Relaxed structures from a DFT study of an O vacancy in amorphous In-Ga-Zn oxide (In:Ga:Zn = 1:2:1)

They can include metastable forms and reference structures, such as a clean host or a free molecule. Learned potentials proposed many of the starting structures, and made any amorphous part.

A periodic cell (Ga36In18O98Zn18, charge +2), relaxed in HSE06:
170
Lattice="12.8631 0 0 0 12.8631 0 0 0 12.8631" pbc="T T T"
In 4.064 1.222 0.144
O 5.223 12.368 0.116
O 9.903 5.107 0.24
Ga 1.968 6.013 0.312
Zn 0.376 1.948 0.442
In 3.077 9.701 0.381
O 12.48 9.839 0.354
O 7.132 9.858 0.408
O 6.82 5.029 0.513
O 3.609 5.16 0.453
O 11.925 7.225 0.507
O 1.987 7.849 0.533
Ga 10.071 3.248 0.672
O 8.325 7.37 0.654
O 2.254 2.257 0.789
O 11.929 3.403 0.981
O 4.858 2.829 1.194
Ga 0.369 8.445 1.239
Ga 6.705 3.269 1.304
In 6.21 8.275 1.252
O 0.086 12.734 1.409
Ga 3.113 3.704 1.581
O 8.588 2.824 1.679
In 10.214 6.984 1.711
O 1.475 4.963 1.771
Ga 5.018 11.633 1.782
O 9.824 11.859 1.799
O 4.674 9.783 1.883
O 3.451 12.789 1.945
O 1.899 10.378 2.003
Ga 1.69 12.16 2.279
Ga 12.687 4.444 2.367
Ga 11.443 12.445 2.576
O 10.319 8.751 2.851
O 6.286 12.229 2.886
O 11.502 5.705 3.016
O 6.077 7.295 3.007
O 0.328 8.361 3.045
O 6.476 3.847 3.164
O 8.909 6.354 3.21
In 8.26 11.595 3.247
O 11.002 1.207 3.258
Zn 3.057 1.34 3.419
Zn 9.028 2.014 3.368
O 3.24 3.325 3.425
Zn 7.067 5.661 3.35
O 1.444 0.364 3.718
Zn 2.031 9.298 3.675
O 0.181 3.396 3.813
Zn 8.699 8.3 3.807
Ga 11.761 9.372 3.753
O 7.315 9.715 3.783
O 12.022 11.202 3.834
O 3.383 8.037 4.144
In 5.224 8.983 4.068
O 8.316 0.549 4.276
Ga 11.617 2.458 4.438
Ga 9.915 5.267 4.364
O 9.981 3.401 4.466
In 5.069 3.353 4.556
Zn 12.672 6.646 4.584
Zn 5.41 12.356 4.615
Zn 1.851 4.032 4.677
O 4.425 1.202 4.84
O 4.282 10.766 4.796
O 9.425 10.847 5.004
O 1.507 5.888 5.076
Zn 0.736 12.178 5.082
O 8.172 5.182 5.314
O 1.59 10.352 5.261
O 4.338 5.323 5.422
Ga 3.105 6.731 5.359
O 12.136 8.46 5.37
O 11.108 5.821 5.67
O 8.905 8.168 5.797
In 7.72 9.954 5.921
O 6.167 8.315 5.99
O 6.739 11.897 5.993
Ga 8.037 0.489 6.106
Ga 10.674 11.484 6.136
O 11.948 2.249 6.21
O 2.176 2.721 6.181
Ga 3.099 10.932 6.269
O 7.416 2.252 6.369
Zn 8.679 3.652 6.402
Ga 3.458 1.38 6.471
In 7.558 6.709 6.519
O 12.309 12.339 6.513
Zn 10.651 8.058 6.591
Zn 0.278 9.67 6.574
O 2.344 12.671 6.56
O 4.855 3.036 6.663
O 9.799 0.171 6.803
O 3.358 7.609 7.052
Ga 0.655 2.753 7.15
Ga 4.683 4.831 7.177
O 11.194 10.031 7.258
Ga 11.253 5.13 7.379
Ga 11.476 0.963 7.477
O 6.322 5.445 7.645
O 4.448 10.662 7.574
Ga 6.126 1.963 7.74
In 5.092 8.721 7.699
O 12.853 4.315 7.803
O 4.588 0.73 7.86
O 9.827 4.087 7.903
O 1.534 10.424 7.861
Ga 6.044 11.743 7.92
O 7.224 0.374 8.017
O 7.18 10.139 7.958
O 11.09 6.873 8.133
Ga 1.072 12.356 8.093
O 0.446 1.297 8.249
O 8.337 6.909 8.421
O 3.627 5.246 8.607
Ga 2.816 6.907 8.683
Zn 8.905 0.409 8.982
O 1.116 6.482 9.046
O 10.669 1.425 9.104
Ga 11.235 10.544 9.083
O 5.747 2.887 9.265
Zn 12.508 7.556 9.305
Ga 8.418 10.095 9.334
O 9.571 11.511 9.276
O 12.451 11.927 9.287
O 5.56 7.689 9.418
Ga 9.714 7.236 9.54
O 9.952 9.072 9.549
O 2.368 12.402 9.518
Ga 4.131 0.128 9.635
In 6.848 6.025 9.595
O 2.16 3.133 9.761
Zn 3.994 3.656 9.842
In 0.759 4.572 9.787
O 5.584 11.914 9.8
In 9.887 3.272 9.896
O 3.052 8.349 9.904
In 1.855 10.155 9.905
O 12.609 9.362 10.022
O 8.203 1.908 10.147
Zn 11.65 0.498 10.495
Zn 1.8 1.387 10.455
O 11.656 4.16 10.501
Ga 6.803 3.204 10.732
O 8.161 4.554 10.72
O 7.341 9.686 10.708
O 11.134 6.999 10.782
O 5.462 4.757 10.893
Ga 4.694 8.328 10.881
O 3.807 1.361 10.967
O 8.305 7.108 11.026
O 0.371 0.917 11.644
In 6.287 11.184 11.704
O 0.948 5.441 11.786
In 11.446 8.836 11.751
O 4.519 9.875 11.762
O 11.091 12.025 11.843
Ga 8.358 1.298 11.938
O 1.903 10.783 11.86
O 9.98 2.171 12.079
In 11.768 5.459 12.096
Ga 8.178 8.747 12.124
O 8.179 12.375 12.17
O 6.891 2.349 12.407
Ga 8.284 5.766 12.377
O 5.273 7.322 12.387
O 9.729 9.667 12.424
In 0.174 11.722 12.412
Ga 5.215 5.483 12.553
Ga 9.657 11.468 12.824

A periodic cell (Ga36In18O98Zn18, charge +2), relaxed in r2SCAN:
170
Lattice="12.8631 0 0 0 12.8631 0 0 0 12.8631" pbc="T T T"
In 4.048 1.225 0.135
O 5.23 12.372 0.103
O 9.886 5.084 0.333
O 12.483 9.829 0.33
Zn 0.375 2.046 0.379
Ga 1.968 6.011 0.387
In 3.069 9.705 0.376
O 7.189 9.886 0.413
O 3.623 5.176 0.547
O 11.907 7.235 0.507
O 6.803 5.016 0.643
O 1.986 7.848 0.556
O 8.311 7.358 0.68
O 2.24 2.276 0.794
Ga 10.034 3.218 0.79
O 11.899 3.356 1.057
In 6.198 8.328 1.238
O 4.834 2.801 1.283
Ga 6.668 3.177 1.261
Ga 0.357 8.451 1.252
O 0.045 12.643 1.51
O 8.483 2.671 1.619
Ga 3.081 3.706 1.639
O 1.458 4.93 1.827
In 10.223 6.934 1.768
Ga 5.016 11.643 1.771
O 9.852 11.851 1.836
O 4.671 9.794 1.893
O 3.452 12.797 1.927
O 1.901 10.362 2.019
Ga 1.707 12.147 2.304
Ga 12.659 4.409 2.444
Ga 11.461 12.313 2.707
O 6.032 7.253 2.947
O 10.307 8.706 2.891
O 6.246 12.276 2.9
Zn 7.032 5.632 3.04
O 11.563 5.757 3.056
O 0.355 8.341 3.055
O 6.653 3.715 3.26
O 8.865 6.298 3.262
In 8.235 11.732 3.255
Zn 3.119 1.337 3.416
O 3.269 3.332 3.481
Zn 8.419 2.44 3.588
O 1.517 0.365 3.735
Zn 2.036 9.28 3.695
O 0.164 3.292 3.835
Zn 8.637 8.3 3.775
Ga 11.768 9.206 3.84
O 7.266 9.716 3.761
O 11.173 0.706 3.943
O 10.071 3.398 3.932
O 3.379 7.998 4.146
In 5.212 8.969 4.067
O 11.915 11.04 4.071
O 8.172 0.724 4.292
Ga 9.891 5.177 4.415
Ga 11.546 2.379 4.463
In 5.107 3.348 4.617
Zn 5.379 12.343 4.645
Zn 1.809 3.944 4.702
Zn 12.693 6.494 4.701
O 4.267 10.747 4.833
O 4.437 1.205 4.873
O 9.317 10.977 4.952
O 1.573 5.805 5.133
Zn 0.779 12.264 5.124
O 1.571 10.375 5.239
Ga 3.159 6.69 5.383
O 12.182 8.3 5.445
O 8.311 5.089 5.483
O 4.498 5.357 5.475
O 11.172 5.589 5.677
O 8.932 8.21 5.77
Ga 10.792 11.616 5.825
In 7.718 9.996 5.902
O 6.172 8.28 5.986
O 6.717 11.93 6.013
Ga 8.052 0.543 6.133
O 2.108 2.693 6.219
O 11.806 2.43 6.3
Ga 3.065 10.909 6.309
O 7.359 2.318 6.427
Ga 3.432 1.386 6.496
In 7.58 6.732 6.471
Zn 0.281 9.652 6.544
O 12.367 12.44 6.556
O 2.338 12.679 6.573
O 9.82 0.183 6.744
O 4.78 3.007 6.723
Zn 10.634 8.165 6.654
Zn 8.248 3.897 6.996
O 3.388 7.613 7.053
O 11.201 10.12 7.115
Ga 0.594 2.791 7.207
Ga 4.777 4.806 7.233
Ga 11.192 5.065 7.425
Ga 11.4 1.02 7.463
O 4.426 10.672 7.614
O 6.54 5.189 7.664
In 5.126 8.748 7.717
Ga 6.08 1.916 7.777
O 1.54 10.427 7.818
O 4.584 0.678 7.872
O 12.811 4.337 7.919
Ga 6.026 11.76 7.916
O 7.244 0.378 8.038
O 7.138 10.118 7.954
O 11.065 6.864 8.093
Ga 1.011 12.381 8.065
O 9.738 4.19 8.17
O 0.403 1.331 8.313
O 8.277 7.012 8.417
O 3.745 5.283 8.652
Ga 2.864 6.919 8.695
Zn 8.886 0.393 9.048
Ga 11.211 10.553 8.972
O 10.633 1.405 9.139
O 1.173 6.478 9.091
Zn 12.525 7.522 9.231
O 5.722 2.872 9.286
Ga 8.407 10.053 9.312
O 9.545 11.491 9.278
O 12.459 11.885 9.312
O 5.548 7.615 9.407
Ga 9.723 7.209 9.512
O 9.972 9.054 9.455
O 2.333 12.411 9.502
In 6.882 6.004 9.634
Ga 4.107 0.097 9.658
O 2.172 3.139 9.739
O 5.59 11.913 9.814
Zn 3.988 3.65 9.884
In 0.768 4.582 9.865
O 3.084 8.391 9.891
O 12.613 9.325 9.941
In 1.821 10.173 9.884
In 9.911 3.224 10.068
O 8.177 1.883 10.21
Zn 1.759 1.388 10.4
Zn 11.658 0.462 10.484
O 11.716 4.059 10.651
O 11.161 6.951 10.744
O 7.333 9.628 10.697
Ga 6.771 3.165 10.756
O 8.125 4.527 10.833
Ga 4.717 8.323 10.874
O 3.78 1.366 10.958
O 5.448 4.716 10.959
O 8.36 7.079 11.04
O 0.372 0.929 11.661
In 11.478 8.817 11.697
In 6.32 11.181 11.703
O 4.563 9.854 11.795
O 0.966 5.425 11.856
O 1.915 10.808 11.855
O 11.091 12.056 11.872
Ga 8.33 1.282 12.016
O 9.943 2.19 12.141
Ga 8.203 8.729 12.13
In 11.764 5.457 12.157
O 8.189 12.354 12.217
O 6.776 2.267 12.403
Ga 8.281 5.749 12.429
O 5.318 7.308 12.373
O 9.757 9.657 12.386
In 0.175 11.738 12.455
Ga 5.213 5.48 12.605
Ga 9.683 11.45 12.857

A periodic cell (Ga36In18O98Zn18, charge +2), relaxed in HSE06:
170
Lattice="12.8631 0 0 0 12.8631 0 0 0 12.8631" pbc="T T T"
In 4.062 1.21 0.142
O 5.253 12.368 0.111
O 9.89 5.084 0.318
O 12.493 9.815 0.323
Zn 0.378 2.035 0.388
Ga 1.957 5.999 0.38
In 3.054 9.694 0.368
O 7.166 9.861 0.403
O 3.609 5.157 0.516
O 11.885 7.236 0.515
O 6.793 5.024 0.62
O 1.978 7.834 0.559
O 8.325 7.352 0.677
O 2.25 2.253 0.798
Ga 10.032 3.221 0.771
O 11.887 3.329 1.076
Ga 6.669 3.195 1.25
In 6.169 8.32 1.218
Ga 0.347 8.432 1.246
O 4.841 2.797 1.264
O 0.05 12.608 1.519
O 8.482 2.71 1.622
Ga 3.082 3.694 1.62
O 1.451 4.909 1.809
In 10.216 6.926 1.779
Ga 5.027 11.628 1.768
O 9.843 11.846 1.844
O 4.668 9.788 1.879
O 3.465 12.785 1.919
O 1.921 10.363 2.01
Ga 1.719 12.139 2.301
Ga 12.652 4.402 2.438
Ga 11.458 12.307 2.709
O 6.033 7.27 2.933
O 10.316 8.69 2.898
O 6.258 12.249 2.9
O 0.359 8.361 3.045
Zn 7.032 5.646 3.059
O 11.562 5.749 3.053
O 6.627 3.729 3.259
O 8.87 6.299 3.275
In 8.24 11.742 3.274
Zn 3.128 1.328 3.403
O 3.269 3.329 3.462
Zn 8.422 2.439 3.58
O 1.527 0.354 3.726
Zn 2.047 9.279 3.687
O 0.152 3.303 3.841
Zn 8.65 8.311 3.791
Ga 11.773 9.205 3.838
O 7.268 9.718 3.788
O 11.171 0.726 3.91
O 10.056 3.402 3.983
In 5.226 8.971 4.067
O 11.894 11.037 4.078
O 3.398 8.007 4.162
O 8.159 0.73 4.3
Ga 9.882 5.181 4.435
Ga 11.541 2.383 4.465
In 5.085 3.357 4.603
Zn 5.395 12.347 4.645
Zn 1.81 3.94 4.693
Zn 12.687 6.485 4.711
O 4.283 10.746 4.828
O 4.436 1.211 4.868
O 9.306 10.993 4.967
O 1.579 5.807 5.115
Zn 0.799 12.273 5.133
O 1.585 10.381 5.236
Ga 3.159 6.688 5.378
O 12.185 8.302 5.439
O 8.3 5.119 5.497
O 4.485 5.349 5.47
O 11.165 5.594 5.691
O 8.928 8.223 5.788
Ga 10.793 11.612 5.828
In 7.715 10.002 5.908
O 6.171 8.278 6
O 6.725 11.935 6.023
Ga 8.057 0.543 6.141
O 2.12 2.699 6.227
O 11.821 2.411 6.297
Ga 3.079 10.917 6.295
Ga 3.442 1.39 6.492
O 7.39 2.305 6.479
In 7.585 6.752 6.491
Zn 0.286 9.67 6.53
O 12.366 12.438 6.547
O 2.352 12.678 6.572
O 9.824 0.183 6.749
O 4.807 3.011 6.704
Zn 10.642 8.166 6.658
Zn 8.25 3.914 6.997
O 3.379 7.599 7.056
O 11.21 10.122 7.109
Ga 0.597 2.783 7.198
Ga 4.786 4.805 7.222
Ga 11.2 5.068 7.439
Ga 11.413 1.012 7.465
O 4.439 10.661 7.594
O 6.53 5.216 7.67
In 5.104 8.737 7.707
Ga 6.084 1.908 7.791
O 1.541 10.43 7.822
O 4.573 0.697 7.882
O 12.816 4.324 7.923
Ga 6.038 11.741 7.924
O 7.156 10.122 7.95
O 7.232 0.362 8.056
O 11.067 6.864 8.105
Ga 1.024 12.377 8.068
O 9.754 4.179 8.166
O 0.418 1.325 8.3
O 8.283 6.988 8.426
O 3.741 5.28 8.63
Ga 2.847 6.906 8.691
Zn 8.899 0.4 9.027
Ga 11.212 10.556 8.96
O 10.65 1.405 9.141
O 1.166 6.462 9.108
O 5.72 2.873 9.292
Zn 12.522 7.514 9.255
Ga 8.413 10.072 9.314
O 9.559 11.497 9.279
O 12.46 11.881 9.297
O 5.547 7.64 9.405
O 9.965 9.063 9.429
Ga 9.718 7.226 9.514
O 2.335 12.397 9.503
In 6.874 6.024 9.636
Ga 4.105 0.08 9.653
O 2.172 3.152 9.821
O 5.575 11.888 9.811
Zn 3.99 3.675 9.872
In 0.755 4.569 9.875
O 3.067 8.383 9.883
O 12.602 9.328 9.948
In 1.802 10.168 9.88
In 9.915 3.221 10.057
O 8.187 1.898 10.196
Zn 1.783 1.375 10.434
Zn 11.668 0.442 10.483
O 11.693 4.093 10.644
Ga 6.783 3.185 10.745
O 7.353 9.653 10.702
O 8.127 4.545 10.82
O 11.143 6.986 10.756
O 5.458 4.743 10.941
Ga 4.693 8.323 10.868
O 3.781 1.317 10.978
O 8.344 7.091 11.04
O 0.375 0.911 11.673
In 11.468 8.841 11.7
In 6.31 11.17 11.702
O 4.547 9.847 11.797
O 1.893 10.784 11.847
O 0.934 5.439 11.857
O 11.1 12.047 11.887
Ga 8.324 1.286 11.993
O 9.932 2.192 12.133
In 11.743 5.49 12.139
Ga 8.204 8.732 12.134
O 8.188 12.362 12.212
O 6.793 2.29 12.39
Ga 8.282 5.755 12.422
O 5.283 7.308 12.37
O 9.751 9.67 12.383
In 0.175 11.728 12.466
Ga 5.203 5.482 12.59
Ga 9.677 11.461 12.859

A periodic cell (Ga36In18O98Zn18), relaxed in r2SCAN:
170
Lattice="12.8631 0 0 0 12.8631 0 0 0 12.8631" pbc="T T T"
O 5.213 12.409 0.109
In 3.971 1.254 0.161
Ga 2.013 6.01 0.304
O 9.885 4.812 0.377
O 3.604 5.032 0.396
In 3.109 9.68 0.387
O 12.447 9.772 0.389
Zn 0.21 1.901 0.594
O 6.795 5.021 0.625
O 12.034 7.126 0.58
O 8.686 7.171 0.638
O 2.05 7.845 0.576
Ga 10.23 2.941 0.839
O 12.177 3.776 0.774
O 2.179 2.246 0.897
In 6.224 8.492 1.043
Ga 6.669 3.153 1.22
O 4.836 2.763 1.333
Ga 0.408 8.411 1.269
O 8.435 2.531 1.522
O 0.153 12.535 1.466
O 11.307 1.639 1.623
Ga 3.063 3.712 1.647
In 10.345 6.832 1.835
Ga 4.975 11.717 1.794
O 9.806 11.904 1.819
O 1.589 5.053 1.878
O 4.743 9.862 1.864
O 3.429 12.805 1.95
O 1.988 10.31 2.061
Ga 12.761 4.476 2.376
Ga 1.704 12.075 2.357
Ga 11.372 12.818 2.391
Zn 7.055 5.708 2.824
O 6.073 7.348 2.772
O 10.344 8.678 2.886
O 6.251 12.281 2.905
O 0.368 8.352 3.077
O 6.676 3.77 3.227
O 11.62 5.717 3.151
O 8.878 6.292 3.317
In 8.239 11.733 3.263
Zn 3.048 1.371 3.412
Zn 8.393 2.46 3.487
O 3.27 3.353 3.504
Zn 2.052 9.228 3.718
O 1.517 0.3 3.791
O 0.171 3.285 3.76
Zn 8.69 8.292 3.776
Ga 11.771 9.322 3.804
O 7.331 9.736 3.79
O 10.027 3.4 4.011
In 5.281 8.96 4.007
O 11.985 11.135 3.986
O 11.182 0.643 4.108
O 3.444 7.985 4.115
O 8.207 0.743 4.255
Ga 11.541 2.42 4.428
Ga 9.872 5.184 4.487
In 5.14 3.374 4.599
Zn 5.358 12.328 4.647
Zn 1.788 3.979 4.696
Zn 12.695 6.582 4.669
O 4.431 1.204 4.846
O 4.277 10.722 4.826
O 9.378 11.013 4.94
O 1.565 5.842 5.132
Zn 0.711 12.118 5.115
O 1.603 10.285 5.301
Ga 10.792 12.1 5.315
Ga 3.165 6.71 5.366
O 12.129 8.353 5.382
O 4.497 5.389 5.473
O 8.311 5.1 5.557
O 11.117 5.695 5.769
O 8.976 8.223 5.812
In 7.81 10.016 5.938
O 6.219 8.309 5.975
O 6.742 11.924 5.988
Ga 8.012 0.601 6.094
O 2.081 2.679 6.176
O 7.247 2.351 6.331
O 11.84 2.353 6.263
Ga 3.083 10.9 6.328
Ga 3.394 1.377 6.437
In 7.599 6.752 6.513
O 9.784 0.327 6.643
Zn 10.696 7.931 6.649
Zn 0.295 9.645 6.588
O 12.234 12.234 6.587
O 2.315 12.659 6.562
O 4.721 3.05 6.698
Zn 8.225 3.853 6.991
O 3.397 7.658 7.03
Ga 0.586 2.744 7.19
Ga 4.73 4.84 7.236
Ga 11.4 0.943 7.457
Ga 11.169 4.998 7.482
O 4.482 10.699 7.594
Ga 6.024 1.95 7.724
O 6.492 5.221 7.678
In 5.147 8.766 7.686
O 4.551 0.712 7.82
O 12.846 4.325 7.834
O 11.675 9.352 7.757
O 1.64 10.455 7.889
Ga 6.055 11.781 7.886
O 7.242 0.423 7.988
O 7.179 10.144 8.007
O 9.738 4.019 8.123
Ga 1.065 12.352 8.118
O 0.368 1.259 8.255
O 10.988 6.708 8.268
O 8.249 7.053 8.473
O 3.679 5.335 8.649
Ga 2.796 6.988 8.657
O 1.056 6.622 8.9
Zn 8.899 0.341 9.012
Zn 12.471 7.818 8.975
O 10.647 1.311 9.142
O 9.614 11.413 9.13
Ga 11.292 10.448 9.212
O 5.683 2.869 9.255
O 5.536 7.696 9.405
Ga 8.426 10.027 9.403
O 12.571 11.798 9.427
Ga 4.074 0.229 9.622
In 6.812 6.016 9.649
Ga 9.676 7.145 9.623
O 2.334 12.517 9.554
O 2.12 3.181 9.714
In 0.763 4.718 9.774
O 9.915 8.999 9.8
O 5.563 12.041 9.757
Zn 3.952 3.675 9.903
O 3.02 8.403 9.91
In 1.736 10.172 9.961
In 9.926 3.166 10.078
O 8.147 1.796 10.19
O 12.603 9.275 10.297
Zn 11.685 0.459 10.525
Zn 1.713 1.475 10.502
O 11.741 4.079 10.508
Ga 6.791 3.141 10.69
O 8.17 4.466 10.769
O 5.469 4.724 10.915
Ga 4.638 8.32 10.87
O 7.375 9.777 10.871
O 3.782 1.469 10.975
O 10.843 6.815 11.029
O 8.065 7.015 11.099
In 6.231 11.331 11.582
O 0.351 0.891 11.715
O 1.013 5.567 11.725
O 4.628 9.878 11.801
O 11.055 11.934 11.808
In 11.313 8.664 11.891
O 1.972 10.83 11.904
Ga 8.311 1.298 12.043
O 9.964 2.126 12.036
In 11.796 5.306 12.192
Ga 8.114 8.58 12.242
O 6.726 2.273 12.342
O 8.122 12.346 12.259
Ga 8.405 5.619 12.427
O 5.003 7.291 12.38
In 0.149 11.64 12.433
Ga 5.213 5.487 12.569
O 9.593 9.63 12.61
Ga 9.653 11.448 12.86

A periodic cell (Ga36In18O98Zn18), relaxed in HSE06:
170
Lattice="12.8631 0 0 0 12.8631 0 0 0 12.8631" pbc="T T T"
O 5.221 12.409 0.106
In 3.978 1.252 0.153
Ga 2.007 6.012 0.305
O 9.883 4.816 0.354
O 3.601 5.04 0.391
In 3.085 9.683 0.376
O 12.45 9.768 0.376
Zn 0.209 1.959 0.538
O 6.787 5.035 0.613
O 12.013 7.137 0.588
O 8.719 7.173 0.634
O 2.039 7.848 0.577
Ga 10.19 2.966 0.813
O 12.185 3.806 0.755
O 2.188 2.248 0.87
In 6.192 8.494 1.031
Ga 6.666 3.171 1.202
O 4.84 2.764 1.305
Ga 0.395 8.411 1.268
O 8.422 2.579 1.541
O 0.115 12.519 1.485
O 11.296 1.697 1.595
Ga 3.062 3.707 1.627
O 4.73 9.863 1.839
Ga 4.969 11.712 1.783
O 9.783 11.929 1.813
O 1.59 5.044 1.87
In 10.346 6.839 1.856
O 3.423 12.804 1.928
O 1.996 10.329 2.05
Ga 11.325 0.03 2.333
Ga 1.69 12.085 2.348
Ga 12.758 4.475 2.367
Zn 7.05 5.721 2.83
O 6.066 7.364 2.761
O 10.366 8.663 2.923
O 6.253 12.253 2.892
O 11.619 5.708 3.147
O 0.386 8.368 3.07
O 6.642 3.787 3.235
O 8.88 6.287 3.328
In 8.235 11.747 3.277
Zn 3.06 1.346 3.409
Zn 8.372 2.476 3.497
O 3.267 3.334 3.481
Zn 2.073 9.23 3.705
O 1.532 0.275 3.8
O 0.154 3.281 3.75
Zn 8.705 8.298 3.798
Ga 11.798 9.277 3.849
O 7.335 9.733 3.808
O 10.015 3.386 4.048
In 5.296 8.957 4.01
O 11.194 0.621 4.082
O 3.465 7.988 4.129
O 12.003 11.064 4.123
O 8.181 0.753 4.257
Ga 11.536 2.406 4.43
Ga 9.864 5.173 4.501
In 5.108 3.39 4.586
Zn 5.381 12.332 4.642
Zn 1.785 3.948 4.682
Zn 12.692 6.516 4.708
O 4.433 1.204 4.845
O 4.304 10.72 4.816
O 9.353 11.044 4.946
O 1.584 5.814 5.122
Zn 0.718 12.078 5.117
O 1.643 10.258 5.317
Ga 10.809 12.082 5.316
Ga 3.168 6.7 5.357
O 12.167 8.292 5.408
O 4.495 5.382 5.467
O 8.314 5.127 5.58
O 11.123 5.651 5.774
O 8.981 8.239 5.835
In 7.811 10.023 5.94
O 6.228 8.304 5.989
O 6.751 11.926 5.995
Ga 8.023 0.595 6.098
O 2.095 2.676 6.191
O 11.861 2.335 6.255
Ga 3.11 10.905 6.312
Ga 3.4 1.367 6.433
O 7.287 2.336 6.383
In 7.613 6.77 6.537
O 9.794 0.324 6.639
Zn 0.331 9.609 6.596
O 12.245 12.253 6.605
O 2.332 12.646 6.562
O 4.756 3.056 6.676
Zn 10.707 7.943 6.665
Zn 8.231 3.868 7.001
O 3.39 7.638 7.029
Ga 0.593 2.733 7.192
Ga 4.749 4.838 7.227
Ga 11.412 0.941 7.457
Ga 11.177 4.991 7.496
O 4.502 10.681 7.573
Ga 6.032 1.94 7.734
O 6.489 5.255 7.689
In 5.125 8.745 7.671
O 4.543 0.731 7.827
O 11.694 9.344 7.756
O 12.844 4.302 7.854
O 1.641 10.453 7.905
Ga 6.073 11.757 7.892
O 7.234 0.401 8.002
O 7.205 10.148 8.004
O 9.752 4.013 8.13
Ga 1.065 12.342 8.112
O 0.384 1.256 8.26
O 10.979 6.701 8.269
O 8.25 7.046 8.489
O 3.685 5.333 8.63
Ga 2.782 6.97 8.653
O 1.05 6.597 8.909
Zn 8.916 0.347 8.983
Zn 12.459 7.79 9.012
O 10.66 1.316 9.138
O 9.629 11.416 9.145
O 5.686 2.884 9.25
Ga 11.296 10.438 9.198
O 5.529 7.72 9.402
Ga 8.43 10.043 9.415
O 12.574 11.782 9.428
O 2.331 12.515 9.546
Ga 4.069 0.214 9.612
Ga 9.675 7.156 9.628
In 6.804 6.044 9.656
O 5.546 12.016 9.749
O 2.122 3.198 9.773
In 0.752 4.704 9.793
O 9.911 9.004 9.785
Zn 3.956 3.694 9.888
O 2.998 8.391 9.901
In 1.706 10.162 9.962
In 9.931 3.17 10.074
O 8.151 1.82 10.159
O 12.586 9.269 10.302
Zn 11.694 0.434 10.511
Zn 1.727 1.457 10.499
O 11.725 4.103 10.516
Ga 6.801 3.169 10.675
O 8.172 4.488 10.759
O 5.477 4.749 10.906
Ga 4.61 8.322 10.862
O 7.383 9.798 10.882
O 3.787 1.432 10.978
O 10.853 6.841 11.022
O 8.056 7.029 11.109
In 6.207 11.321 11.573
O 0.351 0.886 11.714
O 0.998 5.584 11.73
O 4.597 9.877 11.792
O 11.054 11.956 11.838
In 11.301 8.676 11.901
O 1.938 10.818 11.895
Ga 8.294 1.296 11.992
O 9.933 2.137 12.026
In 11.788 5.332 12.191
O 8.111 12.354 12.234
O 6.744 2.297 12.323
Ga 8.106 8.586 12.259
Ga 8.403 5.634 12.425
O 4.98 7.295 12.369
In 0.137 11.645 12.451
Ga 5.206 5.497 12.56
O 9.586 9.644 12.605
Ga 9.633 11.46 12.85
